Relaxed structures from a DFT study of Mn on Mo's site at the 1/2⟨111⟩ edge dislocation in Mo (Im-3m)

They can include metastable forms and reference structures, such as a clean host or a free molecule. Learned potentials proposed many of the starting structures, and made any amorphous part.

The defect in the dipole's cell (MnMo608), relaxed in PBEsol with the first 429 atoms held:
609
Lattice="39.4671 0 0 0.48 30.9928 -2.5555 0 0 7.6665" pbc="T T T"
Mo 0.737 15.525 -1.279
Mo 19.166 15.548 -1.276
Mo 3.352 15.666 -1.283
Mo 16.553 15.688 -1.271
Mo 5.978 15.79 -1.285
Mo 13.926 15.808 -1.269
Mo 8.623 15.868 -1.281
Mo 11.278 15.875 -1.274
Mo 19.305 20.083 -1.265
Mo 3.249 20.169 -1.292
Mo 16.651 20.191 -1.264
Mo 5.921 20.255 -1.288
Mo 8.605 20.305 -1.281
Mo 11.294 20.31 -1.274
Mo 13.979 20.27 -1.267
Mo 19.516 24.539 -1.283
Mo 3.116 24.606 -1.279
Mo 16.776 24.633 -1.279
Mo 5.853 24.684 -1.278
Mo 8.585 24.732 -1.278
Mo 11.314 24.739 -1.277
Mo 14.043 24.704 -1.277
Mo 39.632 28.833 -1.274
Mo 19.711 28.874 -1.284
Mo 2.982 28.958 -1.275
Mo 16.897 29.002 -1.282
Mo 5.782 29.067 -1.276
Mo 8.563 29.141 -1.276
Mo 14.105 29.103 -1.283
Mo 11.332 29.156 -1.281
Mo 7.921 9.15 -0.061
Mo 0.536 0.027 -0.001
Mo 17.433 0.123 -0.001
Mo 3.369 0.162 -0.002
Mo 6.193 0.287 -0.003
Mo 14.602 0.259 -0.001
Mo 8.998 0.365 -0.001
Mo 11.792 0.355 -0.001
Mo 26 4.092 0.002
Mo 28.751 4.053 -0.001
Mo 31.499 4.063 -0.003
Mo 34.255 4.121 -0.004
Mo 23.237 4.174 0.003
Mo 37.024 4.211 -0.005
Mo 0.342 4.321 -0.009
Mo 20.457 4.281 0.006
Mo 3.151 4.448 -0.015
Mo 17.654 4.41 0.012
Mo 6.005 4.602 -0.018
Mo 14.806 4.567 0.015
Mo 11.882 4.737 0
Mo 8.942 4.756 -0.001
Mo 26.061 8.509 -0.007
Mo 28.769 8.474 -0.003
Mo 31.477 8.481 0.001
Mo 34.185 8.527 0.005
Mo 23.36 8.578 -0.009
Mo 36.887 8.604 0.007
Mo 20.668 8.673 -0.008
Mo 39.581 8.703 0.005
Mo 2.783 8.817 0
Mo 17.996 8.785 -0.003
Mo 15.368 8.926 0.015
Mo 5.402 8.957 -0.021
Mo 10.372 9.237 0.008
Mo 23.472 13.054 -0.015
Mo 20.845 13.179 -0.012
Mo 39.395 13.207 0.009
Mo 2.541 13.349 0.006
Mo 18.233 13.32 -0.008
Mo 5.145 13.5 0.004
Mo 15.631 13.474 -0.004
Mo 7.76 13.626 0.002
Mo 13.021 13.609 -0.001
Mo 10.391 13.67 0
Mo 2.426 17.883 -0.013
Mo 18.353 17.864 0.012
Mo 5.066 17.995 -0.012
Mo 15.719 17.981 0.014
Mo 7.724 18.072 -0.007
Mo 10.396 18.096 0.002
Mo 13.065 18.064 0.01
Mo 2.286 22.367 -0.008
Mo 15.813 22.448 0.007
Mo 18.508 22.36 0.006
Mo 4.986 22.452 -0.007
Mo 7.693 22.509 -0.004
Mo 10.401 22.529 0.001
Mo 13.109 22.507 0.004
Mo 2.124 26.756 0.004
Mo 18.688 26.756 -0.007
Mo 4.898 26.854 0.002
Mo 7.657 26.924 0.001
Mo 10.407 26.95 0
Mo 13.156 26.926 -0.003
Mo 15.914 26.857 -0.004
Mo 24.531 30.783 -0.001
Mo 21.696 30.924 -0.001
Mo 38.594 30.931 -0.001
Mo 12.836 9.119 0.058
Mo 4.847 6.682 1.25
Mo 7.726 6.818 1.226
Mo 30.587 1.847 1.276
Mo 25.041 1.926 1.281
Mo 27.819 1.855 1.279
Mo 33.362 1.905 1.274
Mo 22.242 2.038 1.281
Mo 36.157 2.006 1.274
Mo 38.969 2.127 1.272
Mo 19.421 2.17 1.283
Mo 2.33 2.26 1.269
Mo 16.58 2.319 1.285
Mo 5.179 2.408 1.269
Mo 8.033 2.543 1.271
Mo 13.721 2.477 1.281
Mo 10.875 2.571 1.279
Mo 25.12 6.316 1.276
Mo 27.85 6.268 1.276
Mo 30.578 6.262 1.276
Mo 33.309 6.298 1.277
Mo 22.385 6.396 1.278
Mo 36.044 6.367 1.277
Mo 19.643 6.496 1.283
Mo 38.785 6.46 1.275
Mo 2.066 6.567 1.267
Mo 16.886 6.612 1.296
Mo 14.068 6.742 1.31
Mo 11.056 6.852 1.3
Mo 27.882 10.699 1.27
Mo 30.571 10.69 1.277
Mo 33.258 10.725 1.284
Mo 22.534 10.842 1.262
Mo 25.2 10.752 1.264
Mo 35.934 10.801 1.29
Mo 38.594 10.906 1.29
Mo 1.764 11.03 1.288
Mo 19.887 10.957 1.265
Mo 17.268 11.093 1.27
Mo 4.369 11.178 1.281
Mo 14.681 11.264 1.281
Mo 6.945 11.353 1.271
Mo 12.107 11.42 1.286
Mo 9.524 11.462 1.274
Mo 20.036 15.499 1.276
Mo 1.608 15.573 1.275
Mo 17.425 15.642 1.284
Mo 4.225 15.71 1.271
Mo 6.857 15.822 1.271
Mo 14.804 15.772 1.287
Mo 9.509 15.879 1.276
Mo 12.163 15.86 1.284
Mo 4.138 20.201 1.263
Mo 14.872 20.248 1.29
Mo 17.538 20.157 1.291
Mo 6.814 20.276 1.27
Mo 9.502 20.311 1.276
Mo 12.19 20.302 1.284
Mo 4.029 24.635 1.277
Mo 17.689 24.604 1.276
Mo 6.765 24.704 1.276
Mo 9.495 24.739 1.278
Mo 12.223 24.732 1.278
Mo 14.953 24.684 1.278
Mo 20.653 28.828 1.27
Mo 1.106 28.876 1.282
Mo 3.917 28.997 1.28
Mo 17.833 28.961 1.272
Mo 6.712 29.097 1.28
Mo 12.255 29.145 1.275
Mo 15.033 29.074 1.272
Mo 9.486 29.154 1.278
Mo 37.95 4.246 2.55
Mo 1.275 4.361 2.545
Mo 4.096 4.495 2.539
Mo 6.971 4.659 2.537
Mo 26.964 8.493 2.55
Mo 21.564 8.639 2.547
Mo 24.26 8.552 2.547
Mo 6.254 9.014 2.521
Mo 8.748 9.203 2.507
Mo 21.718 13.135 2.542
Mo 19.102 13.271 2.546
Mo 3.303 17.923 2.542
Mo 5.95 18.025 2.544
Mo 3.185 22.398 2.547
Mo 5.887 22.475 2.549
Mo 19.617 26.718 2.547
Mo 1.48 0.072 2.554
Mo 18.378 0.075 2.554
Mo 4.312 0.206 2.554
Mo 15.544 0.216 2.554
Mo 7.13 0.321 2.553
Mo 12.727 0.331 2.556
Mo 9.93 0.373 2.554
Mo 24.16 4.143 2.558
Mo 26.917 4.074 2.557
Mo 29.666 4.051 2.554
Mo 32.417 4.078 2.552
Mo 35.176 4.148 2.552
Mo 21.386 4.243 2.561
Mo 18.592 4.365 2.566
Mo 15.761 4.51 2.57
Mo 12.871 4.684 2.567
Mo 9.923 4.78 2.555
Mo 29.671 8.472 2.554
Mo 32.38 8.492 2.558
Mo 35.087 8.55 2.561
Mo 37.787 8.635 2.562
Mo 1.008 8.739 2.56
Mo 18.882 8.746 2.551
Mo 3.665 8.86 2.552
Mo 16.235 8.876 2.562
Mo 13.665 9.045 2.599
Mo 11.18 9.222 2.593
Mo 37.646 13.12 2.566
Mo 0.801 13.253 2.564
Mo 3.409 13.399 2.561
Mo 16.498 13.422 2.551
Mo 6.015 13.547 2.559
Mo 13.892 13.569 2.553
Mo 8.635 13.652 2.557
Mo 11.269 13.661 2.556
Mo 19.227 17.82 2.566
Mo 16.6 17.945 2.569
Mo 13.952 18.041 2.567
Mo 8.614 18.086 2.55
Mo 11.287 18.092 2.56
Mo 19.405 22.326 2.561
Mo 16.712 22.421 2.562
Mo 8.596 22.52 2.553
Mo 11.304 22.526 2.557
Mo 14.012 22.491 2.56
Mo 3.05 26.791 2.558
Mo 16.837 26.826 2.55
Mo 5.819 26.882 2.557
Mo 8.574 26.938 2.556
Mo 11.323 26.948 2.554
Mo 14.074 26.907 2.552
Mo 36.706 30.841 2.555
Mo 22.642 30.876 2.555
Mo 39.539 30.976 2.555
Mo 28.742 1.844 3.833
Mo 25.969 1.896 3.836
Mo 31.511 1.86 3.83
Mo 34.292 1.935 3.829
Mo 23.177 1.997 3.836
Mo 37.092 2.045 3.829
Mo 20.364 2.124 3.837
Mo 0.443 2.17 3.827
Mo 3.277 2.308 3.824
Mo 17.53 2.267 3.84
Mo 14.674 2.425 3.839
Mo 6.132 2.458 3.825
Mo 8.98 2.568 3.826
Mo 11.822 2.555 3.837
Mo 26.031 6.296 3.831
Mo 28.759 6.262 3.831
Mo 31.488 6.269 3.831
Mo 34.22 6.318 3.832
Mo 23.297 6.366 3.832
Mo 36.957 6.397 3.832
Mo 0.233 6.494 3.828
Mo 20.558 6.461 3.835
Mo 2.987 6.605 3.816
Mo 17.809 6.572 3.845
Mo 5.788 6.724 3.801
Mo 8.73 6.847 3.791
Mo 26.093 10.73 3.821
Mo 28.778 10.691 3.827
Mo 31.467 10.697 3.834
Mo 34.152 10.747 3.842
Mo 23.421 10.809 3.817
Mo 36.823 10.834 3.845
Mo 20.767 10.916 3.819
Mo 39.476 10.945 3.845
Mo 18.138 11.045 3.824
Mo 2.636 11.076 3.842
Mo 5.231 11.236 3.833
Mo 15.54 11.203 3.832
Mo 7.805 11.399 3.826
Mo 12.967 11.376 3.841
Mo 10.387 11.468 3.835
Mo 20.905 15.451 3.829
Mo 2.48 15.62 3.828
Mo 18.296 15.595 3.837
Mo 15.679 15.732 3.841
Mo 5.101 15.752 3.825
Mo 7.739 15.848 3.828
Mo 13.045 15.837 3.841
Mo 10.394 15.881 3.835
Mo 2.362 20.134 3.819
Mo 18.423 20.121 3.846
Mo 5.028 20.23 3.821
Mo 15.762 20.221 3.846
Mo 7.709 20.293 3.827
Mo 10.398 20.313 3.834
Mo 13.085 20.288 3.841
Mo 2.202 24.575 3.833
Mo 18.602 24.572 3.83
Mo 4.942 24.661 3.832
Mo 7.675 24.72 3.832
Mo 10.405 24.741 3.833
Mo 13.133 24.72 3.833
Mo 15.864 24.66 3.832
Mo 21.598 28.781 3.825
Mo 38.689 28.789 3.839
Mo 2.045 28.918 3.836
Mo 18.771 28.919 3.827
Mo 4.851 29.034 3.835
Mo 15.964 29.04 3.828
Mo 7.638 29.122 3.835
Mo 13.179 29.128 3.829
Mo 10.409 29.159 3.832
Mo 15.018 6.695 3.86
Mo 12.106 6.833 3.881
Mo 19.324 0.027 5.11
Mo 2.425 0.117 5.11
Mo 5.254 0.248 5.109
Mo 16.488 0.17 5.109
Mo 8.065 0.348 5.109
Mo 13.663 0.298 5.111
Mo 10.86 0.369 5.109
Mo 25.081 4.116 5.113
Mo 27.834 4.061 5.111
Mo 30.582 4.054 5.108
Mo 33.335 4.097 5.107
Mo 22.313 4.207 5.115
Mo 36.099 4.179 5.106
Mo 19.526 4.322 5.119
Mo 38.878 4.283 5.103
Mo 2.211 4.403 5.099
Mo 5.047 4.546 5.093
Mo 16.71 4.458 5.126
Mo 13.843 4.626 5.127
Mo 7.948 4.712 5.099
Mo 10.895 4.772 5.108
Mo 25.16 8.528 5.103
Mo 27.866 8.482 5.106
Mo 30.574 8.474 5.11
Mo 33.283 8.508 5.114
Mo 22.462 8.607 5.102
Mo 35.988 8.576 5.117
Mo 19.774 8.708 5.104
Mo 38.685 8.668 5.117
Mo 1.898 8.776 5.114
Mo 17.114 8.829 5.112
Mo 4.54 8.907 5.101
Mo 14.512 8.981 5.139
Mo 7.095 9.082 5.061
Mo 9.574 9.234 5.087
Mo 22.594 13.093 5.096
Mo 19.972 13.224 5.099
Mo 38.521 13.163 5.121
Mo 1.672 13.3 5.119
Mo 4.277 13.45 5.115
Mo 17.365 13.37 5.104
Mo 14.762 13.523 5.107
Mo 6.886 13.59 5.114
Mo 12.146 13.64 5.111
Mo 9.513 13.667 5.112
Mo 1.55 17.84 5.099
Mo 20.099 17.774 5.12
Mo 17.478 17.906 5.124
Mo 4.184 17.96 5.098
Mo 14.837 18.013 5.123
Mo 6.836 18.051 5.101
Mo 9.504 18.094 5.109
Mo 12.177 18.081 5.118
Mo 4.085 22.426 5.103
Mo 17.611 22.392 5.118
Mo 6.79 22.494 5.105
Mo 9.499 22.527 5.11
Mo 12.207 22.519 5.113
Mo 14.913 22.471 5.117
Mo 1.196 26.72 5.116
Mo 20.548 26.677 5.101
Mo 3.974 26.824 5.113
Mo 17.761 26.792 5.105
Mo 6.739 26.905 5.112
Mo 9.491 26.947 5.111
Mo 12.239 26.94 5.108
Mo 14.993 26.884 5.107
Mo 23.587 30.829 5.11
Mo 37.65 30.886 5.111
Mo 20.75 30.972 5.11
Mo 12.011 9.179 5.168
Mo 6.746 6.771 6.35
Mo 29.665 1.842 6.388
Mo 26.895 1.872 6.391
Mo 32.435 1.88 6.385
Mo 24.11 1.959 6.391
Mo 35.223 1.969 6.385
Mo 21.304 2.08 6.392
Mo 38.03 2.085 6.383
Mo 1.385 2.214 6.382
Mo 18.477 2.218 6.394
Mo 4.227 2.357 6.38
Mo 15.628 2.372 6.396
Mo 7.084 2.505 6.384
Mo 12.77 2.521 6.391
Mo 9.927 2.575 6.386
Mo 24.209 6.34 6.387
Mo 26.94 6.28 6.386
Mo 29.668 6.26 6.387
Mo 32.398 6.281 6.387
Mo 35.132 6.341 6.387
Mo 21.472 6.427 6.389
Mo 37.871 6.428 6.387
Mo 1.149 6.53 6.381
Mo 18.727 6.533 6.397
Mo 3.913 6.644 6.367
Mo 15.956 6.653 6.412
Mo 13.098 6.794 6.433
Mo 9.837 6.851 6.375
Mo 26.987 10.712 6.378
Mo 29.674 10.688 6.385
Mo 32.363 10.709 6.392
Mo 24.31 10.779 6.374
Mo 35.044 10.772 6.399
Mo 21.649 10.878 6.373
Mo 37.71 10.868 6.401
Mo 0.888 10.987 6.401
Mo 19.011 11 6.377
Mo 3.505 11.125 6.396
Mo 16.403 11.146 6.383
Mo 6.089 11.297 6.385
Mo 13.826 11.325 6.396
Mo 8.665 11.438 6.381
Mo 11.248 11.452 6.396
Mo 29.702 19.549 -1.288
Mo 27.127 19.645 -1.297
Mo 32.267 19.603 -1.279
Mo 24.55 19.812 -1.28
Mo 34.833 19.776 -1.281
Mo 37.431 19.93 -1.287
Mo 21.944 19.958 -1.272
Mo 0.593 20.06 -1.292
Mo 31.262 24.065 -1.277
Mo 27.925 24.179 -1.327
Mo 25.051 24.306 -1.309
Mo 22.266 24.425 -1.293
Mo 37.076 24.397 -1.262
Mo 39.837 24.508 -1.275
Mo 28.253 28.439 -1.284
Mo 31.085 28.419 -1.273
Mo 33.929 28.532 -1.273
Mo 25.398 28.578 -1.285
Mo 22.543 28.733 -1.286
Mo 36.791 28.691 -1.272
Mo 34.267 24.273 -1.244
Mo 28.934 21.79 -0.1
Mo 28.784 12.91 -0.007
Mo 31.458 12.918 0.004
Mo 26.12 12.963 -0.013
Mo 34.122 12.976 0.009
Mo 36.768 13.08 0.012
Mo 28.805 17.343 -0.001
Mo 26.187 17.445 -0.001
Mo 31.437 17.35 -0.003
Mo 34.057 17.457 -0.007
Mo 23.582 17.586 0.002
Mo 36.661 17.607 -0.007
Mo 20.974 17.731 0.008
Mo 39.27 17.752 -0.01
Mo 31.337 21.776 0.037
Mo 26.443 21.972 -0.049
Mo 33.813 21.982 0.035
Mo 23.855 22.128 -0.011
Mo 36.4 22.144 0.004
Mo 21.198 22.253 0.001
Mo 39.06 22.266 -0.006
Mo 30.139 26.196 -0.002
Mo 27.192 26.323 -0.009
Mo 33.065 26.313 0.007
Mo 24.309 26.493 -0.018
Mo 35.967 26.503 0.014
Mo 21.482 26.634 -0.012
Mo 38.795 26.64 0.009
Mo 30.144 30.622 -0.001
Mo 27.349 30.668 -0.002
Mo 32.939 30.673 0.001
Mo 35.758 30.792 0
Mo 28.98 24.123 1.24
Mo 25.998 24.263 1.246
Mo 27.91 15.149 1.269
Mo 30.564 15.12 1.276
Mo 25.27 15.234 1.268
Mo 33.214 15.182 1.284
Mo 35.846 15.293 1.283
Mo 22.649 15.362 1.271
Mo 38.463 15.431 1.279
Mo 30.554 19.537 1.278
Mo 27.983 19.599 1.262
Mo 33.127 19.648 1.287
Mo 25.409 19.749 1.27
Mo 35.7 19.825 1.275
Mo 22.815 19.912 1.283
Mo 20.189 20.043 1.288
Mo 38.306 19.975 1.266
Mo 1.476 20.098 1.263
Mo 32.315 24.156 1.322
Mo 35.213 24.318 1.304
Mo 23.188 24.386 1.257
Mo 38 24.435 1.289
Mo 1.286 24.542 1.279
Mo 20.431 24.502 1.271
Mo 29.2 28.42 1.275
Mo 32.029 28.443 1.283
Mo 26.355 28.522 1.274
Mo 34.883 28.583 1.281
Mo 23.493 28.682 1.269
Mo 37.74 28.741 1.284
Mo 27.006 12.939 2.544
Mo 24.353 13.023 2.541
Mo 37.53 17.656 2.548
Mo 0.675 17.797 2.544
Mo 29.729 21.769 2.542
Mo 27.269 21.894 2.493
Mo 24.725 22.081 2.539
Mo 0.487 22.3 2.55
Mo 25.263 26.438 2.539
Mo 22.419 26.589 2.541
Mo 29.675 12.908 2.551
Mo 32.348 12.93 2.561
Mo 35.005 13.009 2.566
Mo 29.685 17.338 2.555
Mo 27.058 17.404 2.556
Mo 32.316 17.371 2.551
Mo 24.451 17.538 2.558
Mo 34.927 17.504 2.551
Mo 21.844 17.684 2.562
Mo 34.661 22.044 2.582
Mo 22.087 22.216 2.555
Mo 37.282 22.188 2.557
Mo 31.112 26.21 2.561
Mo 28.195 26.251 2.557
Mo 34.05 26.388 2.567
Mo 36.915 26.552 2.569
Mo 39.729 26.681 2.562
Mo 28.284 30.643 2.555
Mo 31.075 30.629 2.555
Mo 25.473 30.741 2.554
Mo 33.877 30.709 2.556
Mo 32.147 21.841 2.651
Mo 28.793 15.13 3.827
Mo 31.448 15.134 3.834
Mo 26.148 15.2 3.823
Mo 34.096 15.212 3.84
Mo 23.521 15.317 3.825
Mo 36.719 15.339 3.838
Mo 39.334 15.478 3.833
Mo 28.841 19.563 3.83
Mo 31.405 19.58 3.844
Mo 26.273 19.702 3.828
Mo 33.978 19.71 3.843
Mo 23.686 19.865 3.835
Mo 36.563 19.882 3.827
Mo 21.069 20.002 3.843
Mo 39.182 20.019 3.821
Mo 26.969 24.212 3.783
Mo 24.119 24.346 3.809
Mo 21.348 24.464 3.824
Mo 38.92 24.473 3.841
Mo 30.145 28.411 3.834
Mo 27.305 28.478 3.828
Mo 32.978 28.482 3.837
Mo 24.444 28.631 3.825
Mo 35.838 28.64 3.839
Mo 30.182 24.047 3.891
Mo 33.313 24.22 3.875
Mo 36.15 24.357 3.855
Mo 28.194 21.874 5.043
Mo 27.895 12.923 5.101
Mo 30.567 12.908 5.111
Mo 25.235 12.99 5.097
Mo 33.235 12.952 5.119
Mo 35.889 13.042 5.122
Mo 30.561 17.338 5.108
Mo 27.932 17.37 5.111
Mo 33.184 17.413 5.105
Mo 25.318 17.49 5.112
Mo 22.713 17.636 5.115
Mo 35.794 17.555 5.106
Mo 38.399 17.705 5.102
Mn 30.534 21.602 5.119
Mo 25.62 22.035 5.08
Mo 35.505 22.098 5.124
Mo 22.982 22.174 5.107
Mo 38.162 22.228 5.108
Mo 1.386 22.335 5.104
Mo 20.303 22.29 5.114
Mo 29.169 26.209 5.113
Mo 32.095 26.256 5.119
Mo 26.224 26.382 5.09
Mo 35.011 26.448 5.126
Mo 23.361 26.543 5.095
Mo 37.857 26.598 5.122
Mo 29.215 30.627 5.11
Mo 32.006 30.647 5.111
Mo 26.413 30.701 5.11
Mo 34.815 30.749 5.111
Mo 32.894 21.945 5.165
Mo 29.679 15.122 6.385
Mo 27.027 15.169 6.379
Mo 32.333 15.154 6.392
Mo 24.395 15.275 6.379
Mo 34.971 15.251 6.396
Mo 21.778 15.407 6.384
Mo 37.592 15.384 6.392
